Relaxed structures: R-3c LaAlO3(11-20) on Pnma YAlO3(001)

1 cell of LaAlO3(11-20) on 1 of YAlO3(001), with [1-10-1] along [100]; the film is strained by −0.6% and −2.6% in the plane and +1.1% along its normal. The learned potential PET-MAD placed the film on the substrate, for up to three pairs of terminations. DFT then relaxed up to 6 Å on each side of the interface, with the rest of the substrate held and the rest of the film rigid, and the same atoms of each slab alone.

The strained slab of R-3c LaAlO3(11-20) alone (14 Al, 14 La and 42 O atoms), relaxed in r2SCAN+rVV10:
70
Lattice="5.3082 0 0 0 7.3587 0 0 0 32" pbc="T T F"
O 0.96 7.336 6.826
O 0.967 3.701 6.859
O 2.799 1.836 7.613
La 5.287 1.836 7.766
O 2.76 5.525 7.804
La 5.29 5.523 7.827
Al 2.437 0.028 7.916
Al 2.451 3.653 7.931
O 3.94 0.06 9.146
O 3.977 3.621 9.097
O 1.348 0.103 9.349
O 1.39 3.59 9.396
O 5.275 5.52 10.44
La 2.647 1.833 10.617
Al 5.26 3.685 10.578
La 2.63 5.528 10.579
Al 5.272 7.357 10.58
O 5.224 1.843 10.716
O 3.874 3.784 11.866
O 1.29 7.27 11.946
O 3.95 7.262 11.944
O 1.211 3.767 12.025
O 2.616 1.841 13.152
Al 2.617 0.002 13.294
La 5.271 1.842 13.281
Al 2.617 3.681 13.295
La 5.272 5.521 13.308
O 2.618 5.521 13.437
O 1.23 0.092 14.585
O 4.003 3.59 14.586
O 3.884 0.092 14.707
O 1.349 3.592 14.707
O 5.27 5.521 15.856
Al 5.271 0.002 15.998
La 2.618 1.842 16.012
Al 5.271 3.681 15.998
La 2.617 5.521 15.985
O 5.272 1.842 16.141
O 3.885 3.771 17.289
O 1.349 7.269 17.29
O 1.23 3.772 17.411
O 4.003 7.271 17.41
O 2.616 1.841 18.559
Al 2.617 0.002 18.702
La 5.271 1.842 18.689
Al 2.617 3.681 18.702
La 5.272 5.521 18.716
O 2.618 5.521 18.845
O 1.216 0.077 19.967
O 1.293 3.599 20.044
O 3.953 3.59 20.041
O 3.881 0.097 20.116
O 5.226 5.521 21.286
Al 5.26 0.005 21.408
La 2.632 1.852 21.404
Al 5.271 3.677 21.406
La 2.646 5.512 21.362
O 5.28 1.841 21.526
O 1.348 3.769 22.638
O 1.39 7.276 22.594
O 3.938 3.728 22.826
O 3.974 7.312 22.879
La 5.305 1.846 24.136
Al 2.441 3.705 24.075
Al 2.455 7.336 24.06
O 2.763 1.846 24.207
La 5.297 5.519 24.181
O 2.807 5.515 24.375
O 0.959 0.017 25.131
O 0.949 3.665 25.162

The interface (28 Al, 14 La, 84 O and 14 Y atoms), relaxed in r2SCAN+rVV10:
140
Lattice="5.3082 0 0 0 7.3587 0 0 0 50.4" pbc="T T F"
O 1.717 0.129 7.039
O 1.718 3.551 7.037
O 0.017 5.519 7.579
Y 2.428 5.521 7.845
Y 2.765 1.843 7.875
Al 0.158 3.725 8.001
Al 0.158 7.313 8.002
O 5.098 1.84 8.072
O 3.788 3.954 8.964
O 3.788 7.083 8.966
O 1.081 3.957 9.555
O 1.083 7.078 9.553
O 2.512 1.839 10.086
Y 5.016 5.519 10.432
Al 2.664 0.001 10.518
Al 2.664 3.677 10.519
Y 0.253 1.84 10.573
O 2.791 5.518 10.944
O 4.205 0.337 11.59
O 4.205 3.342 11.59
O 1.565 0.328 12.061
O 1.565 3.351 12.061
O 0.111 5.519 12.676
Y 2.93 1.84 13.044
Al 0 0 13.105
Al 0 3.679 13.105
Y 2.378 5.519 13.166
O 5.197 1.84 13.535
O 3.752 4.001 14.171
O 3.752 7.037 14.171
O 1.098 4.001 14.623
O 1.098 7.037 14.623
O 2.543 1.84 15.26
Y 5.032 5.519 15.629
Al 2.654 0 15.689
Al 2.654 3.679 15.689
Y 0.276 1.84 15.75
O 2.765 5.519 16.119
O 4.21 0.322 16.756
O 4.21 3.357 16.756
O 1.556 0.322 17.207
O 1.556 3.357 17.207
O 0.111 5.519 17.844
Y 2.93 1.84 18.212
Al 0 0 18.273
Al 0 3.679 18.273
Y 2.378 5.519 18.334
O 5.197 1.84 18.703
O 3.755 4.007 19.345
O 3.755 7.031 19.344
O 1.097 4.005 19.788
O 1.098 7.034 19.789
O 2.549 1.84 20.418
Y 5.033 5.52 20.797
Al 2.654 0.001 20.857
Y 0.269 1.841 20.927
Al 2.654 3.68 20.857
O 2.763 5.52 21.306
O 4.199 0.303 21.935
O 4.197 3.379 21.939
O 1.562 3.349 22.349
O 1.563 0.329 22.355
O 0.12 5.521 23.041
Al 0.019 0.004 23.421
Y 2.891 1.84 23.43
Al 0.022 3.677 23.42
Y 2.453 5.52 23.536
O 5.197 1.841 23.779
O 3.825 3.929 24.613
O 3.815 7.111 24.601
O 1.192 3.926 24.865
O 1.18 7.121 24.88
O 2.637 1.842 25.769
La 0.008 1.843 26.137
Al 2.599 3.691 26.083
La 5.202 5.518 26.142
Al 2.604 7.352 26.084
O 2.632 5.521 26.374
O 3.985 0.158 27.401
O 3.956 3.528 27.436
O 1.347 0.167 27.523
O 1.319 3.514 27.487
O 5.274 5.522 28.641
Al 5.272 0.012 28.822
La 2.633 1.845 28.849
Al 5.285 3.672 28.823
La 2.606 5.521 28.82
O 5.256 1.842 29.023
O 3.901 7.247 30.126
O 1.315 3.792 30.155
O 3.97 3.793 30.197
O 1.245 7.255 30.226
O 2.619 1.842 31.389
Al 2.618 0.003 31.532
La 5.272 1.843 31.519
Al 2.619 3.682 31.532
La 5.272 5.522 31.546
O 2.618 5.522 31.675
O 4.005 0.093 32.823
O 1.232 3.591 32.824
O 1.352 0.094 32.945
O 3.886 3.593 32.944
O 5.274 5.522 34.093
Al 5.273 0.003 34.236
La 2.618 1.843 34.25
Al 5.272 3.682 34.236
La 2.618 5.522 34.223
O 5.272 1.843 34.379
O 1.351 3.772 35.527
O 3.886 7.27 35.528
O 4.006 3.773 35.649
O 1.232 7.272 35.648
O 2.619 1.842 36.797
Al 2.618 0.003 36.94
La 5.272 1.843 36.927
Al 2.619 3.682 36.94
La 5.272 5.522 36.954
O 2.618 5.522 37.083
O 1.248 0.094 38.236
O 3.989 3.589 38.235
O 3.913 0.079 38.327
O 1.325 3.606 38.329
O 5.272 5.521 39.532
Al 5.283 0.008 39.643
La 2.617 1.844 39.64
Al 5.261 3.677 39.643
La 2.618 5.524 39.611
O 5.274 1.843 39.756
O 3.834 3.746 40.803
O 1.399 7.295 40.804
O 1.234 3.736 41.183
O 3.999 7.308 41.176
Al 2.84 3.7 42.297
Al 2.396 7.344 42.297
O 2.618 1.841 42.385
La 5.271 1.843 42.373
La 5.271 5.525 42.431
O 2.62 5.523 42.537
O 0.921 0.029 43.397
O 4.311 3.659 43.398

The strained slab of R-3c LaAlO3(11-20) alone (14 Al, 14 La and 42 O atoms), relaxed in r2SCAN+rVV10:
70
Lattice="5.3082 0 0 0 7.3587 0 0 0 32" pbc="T T F"
O 0.938 3.711 6.828
O 4.301 7.34 6.827
O 2.621 1.846 7.704
La 5.274 1.846 7.778
La 5.274 5.526 7.837
Al 2.842 0.024 7.928
Al 2.397 3.668 7.928
O 2.619 5.526 7.853
O 1.232 0.062 9.032
O 4.008 3.631 9.033
O 3.833 0.072 9.423
O 1.406 3.618 9.423
O 5.275 5.525 10.458
Al 5.258 -0.001 10.584
La 2.62 1.846 10.609
Al 5.29 3.692 10.584
La 2.62 5.525 10.581
O 5.273 1.846 10.693
O 3.912 3.765 11.893
O 1.328 7.287 11.893
O 1.251 3.781 11.994
O 3.99 7.268 11.994
O 2.621 1.846 13.153
Al 2.62 0.006 13.296
La 5.274 1.846 13.283
Al 2.62 3.686 13.296
La 5.274 5.525 13.31
O 2.619 5.525 13.439
O 4.007 0.096 14.587
O 1.234 3.594 14.588
O 1.353 0.097 14.709
O 3.888 3.596 14.708
O 5.275 5.525 15.857
Al 5.274 0.006 16
La 2.62 1.846 16.014
Al 5.274 3.685 16
La 2.62 5.525 15.987
O 5.274 1.846 16.143
O 1.353 3.775 17.291
O 3.888 7.274 17.292
O 4.008 3.776 17.413
O 1.234 7.275 17.412
O 2.621 1.846 18.561
Al 2.62 0.006 18.704
La 5.274 1.846 18.691
Al 2.62 3.686 18.704
La 5.274 5.525 18.718
O 2.619 5.525 18.847
O 1.25 0.097 20
O 3.991 3.592 19.999
O 3.915 0.082 20.091
O 1.326 3.609 20.093
O 5.274 5.524 21.296
Al 5.285 0.011 21.407
La 2.619 1.847 21.404
Al 5.263 3.68 21.407
La 2.619 5.527 21.375
O 5.276 1.846 21.52
O 3.836 3.749 22.567
O 1.401 7.298 22.568
O 1.236 3.739 22.947
O 4.001 7.311 22.94
O 2.62 1.844 24.149
La 5.273 1.847 24.137
Al 2.842 3.704 24.061
Al 2.397 7.347 24.061
La 5.273 5.528 24.195
O 2.622 5.527 24.3
O 0.923 0.032 25.161
O 4.313 3.662 25.162

The interface (28 Al, 14 La, 84 O and 14 Y atoms), relaxed in r2SCAN+rVV10:
140
Lattice="5.3082 0 0 0 7.3587 0 0 0 50.4" pbc="T T F"
O 3.392 0.106 6.957
O 1.704 3.605 7.045
O 0.145 5.619 7.557
Y 2.761 1.975 7.943
Y 2.457 5.644 7.885
Al 0.192 3.791 8.028
Al 4.95 7.308 7.985
O 5.194 1.831 8.151
O 3.8 3.99 8.914
O 3.868 6.945 9.339
O 1.193 7.127 9.371
O 1.087 3.94 9.611
O 2.57 1.857 10.171
Y 5.096 5.529 10.546
Y 0.251 1.824 10.599
Al 2.662 3.687 10.612
Al 2.661 7.352 10.618
O 2.75 5.495 11.06
O 4.232 3.365 11.639
O 4.185 0.361 11.738
O 1.52 0.319 12.083
O 1.568 3.343 12.146
O 0.111 5.519 12.764
Y 2.93 1.84 13.133
Al 0 0 13.194
Al 0 3.679 13.194
Y 2.378 5.519 13.255
O 5.197 1.84 13.623
O 3.752 4.001 14.26
O 3.752 7.037 14.26
O 1.098 4.001 14.712
O 1.098 7.037 14.712
O 2.543 1.84 15.348
Y 5.032 5.519 15.717
Al 2.654 0 15.778
Y 0.276 1.84 15.839
Al 2.654 3.679 15.778
O 2.765 5.519 16.207
O 4.21 0.322 16.844
O 4.21 3.357 16.844
O 1.556 0.322 17.296
O 1.556 3.357 17.296
O 0.111 5.519 17.933
Y 2.93 1.84 18.301
Al 0 0 18.362
Al 0 3.679 18.362
Y 2.378 5.519 18.423
O 5.197 1.84 18.791
O 3.755 4.008 19.432
O 3.755 7.031 19.434
O 1.097 4.005 19.878
O 1.098 7.033 19.876
O 2.549 1.84 20.506
Al 2.653 0 20.945
Al 2.654 3.679 20.946
Y 5.033 5.519 20.886
Y 0.269 1.84 21.016
O 2.763 5.519 21.395
O 4.197 0.302 22.028
O 4.2 3.377 22.024
O 1.56 0.331 22.437
O 1.564 3.352 22.444
O 0.119 5.518 23.129
Al 0.022 0.003 23.508
Y 2.891 1.839 23.518
Al 0.019 3.676 23.51
Y 2.453 5.519 23.625
O 5.198 1.84 23.867
O 3.814 3.928 24.689
O 3.825 7.112 24.703
O 1.18 3.921 24.969
O 1.192 7.113 24.952
O 2.634 1.84 25.857
La 0.006 1.84 26.226
Al 2.604 3.689 26.172
La 5.202 5.524 26.232
Al 2.598 7.35 26.172
O 2.633 5.519 26.462
O 3.954 0.155 27.525
O 3.983 3.523 27.489
O 1.316 0.167 27.575
O 1.345 3.516 27.611
O 5.271 5.52 28.73
Al 5.283 0.011 28.911
La 2.631 1.839 28.937
Al 5.27 3.67 28.91
La 2.604 5.521 28.908
O 5.256 1.84 29.112
O 3.899 3.794 30.213
O 1.314 7.249 30.242
O 1.243 3.786 30.315
O 3.969 7.249 30.287
O 2.618 1.841 31.478
Al 2.617 0.001 31.62
La 5.271 1.84 31.607
Al 2.617 3.68 31.62
La 5.27 5.519 31.634
O 2.616 5.519 31.763
O 1.231 0.092 32.912
O 4.003 3.59 32.911
O 3.885 0.09 33.032
O 1.35 3.589 33.033
O 5.272 5.52 34.181
Al 5.271 0.001 34.324
La 2.616 1.84 34.338
Al 5.271 3.68 34.324
La 2.617 5.52 34.311
O 5.27 1.84 34.467
O 3.885 3.771 35.616
O 1.349 7.27 35.615
O 1.231 3.77 35.736
O 4.004 7.269 35.737
O 2.618 1.841 36.886
Al 2.617 0.001 37.028
La 5.271 1.84 37.015
Al 2.617 3.68 37.028
La 5.27 5.519 37.042
O 2.616 5.519 37.171
O 1.19 0.083 38.265
O 4.043 3.601 38.264
O 3.856 0.075 38.474
O 1.378 3.605 38.476
O 5.272 5.52 39.63
Al 5.268 0.006 39.732
La 2.616 1.839 39.731
Al 5.273 3.676 39.733
La 2.616 5.519 39.695
O 5.27 1.841 39.834
O 3.82 3.737 40.866
O 1.412 7.305 40.865
O 1.217 3.73 41.293
O 4.014 7.31 41.288
Al 2.833 3.697 42.374
Al 2.4 7.343 42.373
O 2.618 1.84 42.466
La 5.27 1.838 42.464
La 5.269 5.519 42.522
O 2.616 5.521 42.604
O 0.931 0.022 43.475
O 4.298 3.657 43.478

The strained slab of R-3c LaAlO3(11-20) alone (14 Al, 14 La and 42 O atoms), relaxed in r2SCAN+rVV10:
70
Lattice="5.3082 0 0 0 7.3587 0 0 0 32" pbc="T T F"
O 0.947 3.704 6.837
O 4.288 7.338 6.837
O 2.617 1.841 7.725
La 5.271 1.841 7.777
La 5.271 5.521 7.833
Al 2.833 0.018 7.94
Al 2.401 3.665 7.94
O 2.617 5.521 7.859
O 1.212 0.052 9.008
O 4.023 3.631 9.008
O 3.816 0.058 9.449
O 1.418 3.625 9.449
O 5.272 5.521 10.468
La 2.617 1.842 10.611
Al 5.273 3.688 10.582
La 2.617 5.521 10.579
Al 5.269 7.354 10.583
O 5.271 1.841 10.681
O 3.851 3.758 11.83
O 1.383 7.284 11.831
O 1.187 3.764 12.056
O 4.047 7.277 12.056
O 2.618 1.842 13.153
Al 2.617 0.002 13.296
La 5.271 1.841 13.283
Al 2.617 3.681 13.296
La 5.271 5.52 13.309
O 2.617 5.52 13.438
O 1.231 0.093 14.588
O 4.004 3.591 14.586
O 3.885 0.091 14.707
O 1.351 3.59 14.708
O 5.272 5.521 15.857
Al 5.271 0.002 15.999
La 2.617 1.841 16.013
Al 5.271 3.681 15.999
La 2.617 5.521 15.986
O 5.271 1.841 16.142
O 3.885 3.772 17.291
O 1.35 7.27 17.29
O 1.231 3.771 17.411
O 4.005 7.27 17.412
O 2.618 1.842 18.561
Al 2.617 0.002 18.703
La 5.271 1.841 18.69
Al 2.617 3.681 18.703
La 5.271 5.52 18.717
O 2.617 5.52 18.846
O 1.191 0.083 19.941
O 4.044 3.602 19.939
O 3.857 0.076 20.149
O 1.379 3.606 20.151
O 5.273 5.521 21.305
Al 5.269 0.007 21.407
La 2.617 1.84 21.406
Al 5.273 3.676 21.408
La 2.617 5.52 21.37
O 5.271 1.842 21.509
O 3.82 3.738 22.541
O 1.413 7.306 22.54
O 1.218 3.731 22.968
O 4.014 7.311 22.963
Al 2.833 3.698 24.049
Al 2.4 7.344 24.048
O 2.618 1.841 24.141
La 5.271 1.839 24.139
La 5.269 5.52 24.197
O 2.616 5.522 24.279
O 0.931 0.023 25.15
O 4.299 3.658 25.153
